Relaxed structures: I4/mmm WSi2(110) on I4/mmm La2O2Te(103)

6 cells of WSi2(110) on 3 of La2O2Te(103), with [1-10] along [3-1-1]; the film is strained by +4.3% and +0.3% in the plane and −0.5% along its normal. The learned potential PET-MAD placed the film on the substrate, for up to three pairs of terminations. DFT then relaxed up to 6 Å on each side of the interface, with the rest of the substrate held and the rest of the film rigid, and the same atoms of each slab alone.

The interface (42 La, 42 O, 72 Si, 21 Te and 36 W atoms), relaxed in r2SCAN+rVV10:
213
Lattice="2.0565 8.9872 0 -12.339 0 0 0 0 46.08" pbc="T T F"
O -10.281 4.047 6.717
O -6.168 4.047 6.717
O -2.055 4.047 6.717
La -10.285 1.771 7.388
La -6.172 1.771 7.388
La -2.059 1.771 7.388
La -8.232 4.905 7.418
La -4.119 4.905 7.418
La -0.006 4.905 7.418
Te -10.29 7.929 7.384
Te -6.176 7.929 7.384
Te -2.063 7.929 7.384
O -8.227 2.67 8.132
O -4.114 2.67 8.132
O -0.001 2.67 8.132
O -10.282 1.33 9.646
O -6.169 1.33 9.646
O -2.056 1.33 9.646
Te -10.282 5.098 10.328
Te -6.169 5.098 10.328
Te -2.056 5.098 10.328
La -8.228 7.998 10.252
La -4.115 7.998 10.252
La -0.002 7.998 10.252
La -8.227 2.172 10.483
La -4.114 2.172 10.483
La -0.001 2.172 10.483
O -10.283 8.901 11.109
O -6.17 8.901 11.109
O -2.057 8.901 11.109
O -8.226 7.506 12.588
O -4.113 7.506 12.588
O 0 7.506 12.588
Te -10.283 2.307 13.336
Te -6.17 2.307 13.336
Te -2.057 2.307 13.336
La -8.226 5.225 13.263
La -4.113 5.225 13.263
La 0 5.225 13.263
La -10.283 8.375 13.409
La -6.17 8.375 13.409
La -2.057 8.375 13.409
O -10.283 6.094 14.083
O -6.169 6.094 14.083
O -2.056 6.094 14.083
O -8.226 4.683 15.579
O -4.113 4.683 15.579
O 0 4.683 15.579
La -8.226 2.402 16.254
La -4.113 2.402 16.254
La 0 2.402 16.254
Te -8.226 8.47 16.326
Te -4.113 8.47 16.326
Te 0 8.47 16.326
La -10.283 5.552 16.399
La -6.17 5.552 16.399
La -2.057 5.552 16.399
O -10.283 3.271 17.074
O -6.17 3.271 17.074
O -2.057 3.271 17.074
O -8.226 1.859 18.57
O -4.113 1.859 18.57
O 0 1.859 18.57
La -10.283 8.565 19.244
La -6.169 8.565 19.244
La -2.057 8.565 19.244
Te -8.226 5.647 19.317
Te -4.113 5.647 19.317
Te 0 5.647 19.317
La -10.283 2.728 19.39
La -6.17 2.728 19.39
La -2.057 2.728 19.39
O -10.283 0.447 20.065
O -6.17 0.447 20.065
O -2.057 0.447 20.065
O -10.305 8.03 21.563
O -2.047 8.039 21.572
O -6.165 8.07 21.562
La -10.294 5.728 22.238
La -2.063 5.717 22.242
La -6.163 5.774 22.188
Te -8.237 2.833 22.298
Te -4.113 2.85 22.277
Te 0 2.741 22.439
La -8.243 8.905 22.37
La -4.098 8.933 22.368
La -0.009 8.88 22.399
O -8.251 6.642 22.971
O -4.078 6.675 23.011
O -0.025 6.584 23.056
O -6.182 5.289 24.44
O -10.261 5.1 24.522
O -2.078 5.143 24.554
La -6.268 2.994 25.094
Te -8.272 0.057 25.287
La -8.218 6.207 25.324
La -4.125 6.237 25.337
Te -4.138 0.293 25.404
La -10.143 2.906 25.368
La -2.074 2.892 25.354
La 0.017 5.917 25.377
Te 1.85 8.718 25.494
O -4.324 3.901 25.916
O 0.095 3.423 26.059
O -8.059 4.011 26.093
Si -4.383 3.875 27.646
Si -11.097 0.492 28.151
Si -1.339 0.947 28.223
W -3.949 1.346 28.237
Si -6.603 1.887 28.237
W 0.428 2.996 28.213
W -7.503 4.334 28.195
Si -10.118 4.96 28.161
Si -5.658 6.258 28.182
W 1.521 7.458 28.248
Si -1.166 7.845 28.176
Si -3.688 8.316 28.213
W -6.353 8.88 28.209
Si -9.216 2.345 28.312
Si -8.169 6.937 28.27
Si -2.152 3.43 28.358
Si -0.308 5.498 28.384
W -2.872 5.889 28.384
Si -9.725 0.154 30.419
Si -2.666 1.146 30.432
Si -5.244 1.664 30.402
Si -10.548 2.653 30.44
Si -6.066 4.127 30.363
Si -8.693 4.642 30.404
Si -4.248 6.111 30.429
Si -9.522 7.159 30.425
Si 0.215 7.664 30.427
Si -5.055 8.624 30.412
W -0.01 0.681 30.478
W -7.907 2.13 30.475
Si -0.796 3.153 30.478
W -3.429 3.622 30.537
W 1.035 5.148 30.495
Si -1.634 5.663 30.505
W -6.873 6.641 30.451
W -2.416 8.158 30.51
Si -11.053 0.406 32.707
Si -1.319 0.903 32.707
W -3.963 1.397 32.722
Si -6.591 1.9 32.702
Si -9.202 2.397 32.709
W 0.507 2.907 32.728
Si -2.148 3.398 32.708
Si -4.764 3.893 32.713
W -7.383 4.398 32.702
Si -10.009 4.899 32.716
Si -0.29 5.4 32.721
W -2.935 5.898 32.727
Si -5.568 6.392 32.702
Si -8.179 6.89 32.7
W 1.527 7.392 32.714
Si -1.115 7.898 32.714
Si -3.726 8.39 32.702
W -6.367 8.883 32.71
Si -9.711 0.154 34.96
W -0.018 0.653 34.959
Si -2.665 1.15 34.96
Si -5.255 1.652 34.96
W -7.901 2.151 34.959
Si -10.549 2.648 34.96
Si -0.799 3.15 34.96
W -3.446 3.649 34.959
Si -6.093 4.146 34.96
Si -8.682 4.648 34.96
W 1.01 5.147 34.959
Si -1.637 5.644 34.96
Si -4.227 6.146 34.96
W -6.873 6.645 34.959
Si -9.52 7.142 34.96
Si 0.229 7.644 34.96
W -2.417 8.143 34.959
Si -5.065 8.64 34.96
Si -11.056 0.402 37.217
Si -1.321 0.905 37.218
W -3.96 1.404 37.154
Si -6.6 1.9 37.217
Si -9.205 2.403 37.218
W 0.496 2.902 37.154
Si -2.144 3.398 37.217
Si -4.749 3.901 37.218
W -7.388 4.4 37.154
Si -10.027 4.896 37.217
Si -0.293 5.399 37.218
W -2.932 5.898 37.154
Si -5.572 6.394 37.217
Si -8.176 6.897 37.218
W 1.524 7.396 37.154
Si -1.116 7.892 37.217
Si -3.721 8.395 37.218
W -6.359 8.894 37.154
W -0.016 0.654 39.323
W -7.9 2.152 39.323
W -3.444 3.65 39.323
W 1.012 5.147 39.323
W -6.871 6.645 39.323
W -2.416 8.143 39.323
Si -9.699 0.166 39.462
Si -2.68 1.144 39.458
Si -5.243 1.664 39.462
Si -10.563 2.642 39.458
Si -0.787 3.162 39.462
Si -6.107 4.14 39.458
Si -8.671 4.66 39.462
Si -1.651 5.638 39.458
Si -4.215 6.158 39.462
Si -9.535 7.136 39.458
Si 0.241 7.656 39.462
Si -5.079 8.633 39.458

The strained slab of I4/mmm WSi2(110) alone (72 Si and 36 W atoms), relaxed in r2SCAN+rVV10:
108
Lattice="2.0565 8.9872 0 -12.339 0 0 0 0 25.6" pbc="T T F"
Si -11.145 0.417 7.127
Si -1.282 0.943 7.127
Si -6.689 1.915 7.127
Si -9.165 2.441 7.127
Si -2.233 3.413 7.127
Si -4.71 3.939 7.127
Si -10.117 4.911 7.127
Si -0.254 5.437 7.127
Si -5.661 6.409 7.127
Si -8.137 6.934 7.127
Si -1.205 7.907 7.127
Si -3.681 8.432 7.127
W -3.986 1.429 7.293
W 0.47 2.927 7.293
W -7.413 4.425 7.293
W -2.957 5.923 7.293
W 1.498 7.42 7.293
W -6.385 8.918 7.293
Si -9.743 0.183 9.391
W -0.043 0.68 9.449
Si -2.683 1.177 9.391
Si -5.287 1.681 9.391
W -7.927 2.178 9.449
Si -10.567 2.675 9.391
Si -0.831 3.179 9.391
W -3.471 3.676 9.449
Si -6.111 4.173 9.391
Si -8.715 4.676 9.391
W 0.985 5.173 9.449
Si -1.655 5.67 9.391
Si -4.259 6.174 9.391
W -6.898 6.671 9.449
Si -9.538 7.168 9.391
Si 0.197 7.672 9.391
W -2.443 8.169 9.449
Si -5.083 8.666 9.391
Si -11.074 0.43 11.664
Si -1.351 0.928 11.664
W -3.985 1.428 11.676
Si -6.618 1.928 11.664
Si -9.235 2.426 11.664
W 0.471 2.926 11.676
Si -2.162 3.426 11.664
Si -4.779 3.924 11.664
W -7.412 4.424 11.676
Si -10.046 4.923 11.664
Si -0.323 5.422 11.664
W -2.957 5.921 11.676
Si -5.59 6.421 11.664
Si -8.206 6.92 11.664
W 1.499 7.419 11.676
Si -1.134 7.919 11.664
Si -3.751 8.417 11.664
W -6.384 8.917 11.676
Si -9.735 0.179 13.918
W -0.042 0.678 13.917
Si -2.69 1.175 13.917
Si -5.279 1.677 13.918
W -7.926 2.176 13.917
Si -10.573 2.673 13.917
Si -0.824 3.175 13.918
W -3.47 3.674 13.917
Si -6.117 4.171 13.917
Si -8.707 4.673 13.918
W 0.986 5.172 13.917
Si -1.662 5.669 13.917
Si -4.251 6.171 13.918
W -6.897 6.67 13.917
Si -9.545 7.167 13.917
Si 0.205 7.669 13.918
W -2.442 8.167 13.917
Si -5.089 8.664 13.917
W -3.985 1.429 16.111
W 0.471 2.927 16.111
W -7.412 4.425 16.111
W -2.956 5.923 16.111
W 1.499 7.42 16.111
W -6.384 8.918 16.111
Si -11.08 0.427 16.174
Si -1.346 0.93 16.176
Si -6.624 1.925 16.174
Si -9.229 2.428 16.176
Si -2.169 3.423 16.174
Si -4.773 3.926 16.176
Si -10.052 4.921 16.174
Si -0.318 5.424 16.176
Si -5.596 6.419 16.174
Si -8.201 6.922 16.176
Si -1.14 7.917 16.174
Si -3.745 8.42 16.176
W -0.041 0.679 18.281
W -7.924 2.176 18.281
W -3.468 3.674 18.281
W 0.987 5.172 18.281
W -6.896 6.67 18.281
W -2.44 8.168 18.281
Si -9.723 0.191 18.419
Si -2.704 1.169 18.416
Si -5.268 1.689 18.419
Si -10.587 2.667 18.416
Si -0.812 3.187 18.419
Si -6.132 4.165 18.416
Si -8.695 4.685 18.419
Si -1.676 5.662 18.416
Si -4.239 6.183 18.419
Si -9.559 7.16 18.416
Si 0.216 7.68 18.419
Si -5.103 8.658 18.416
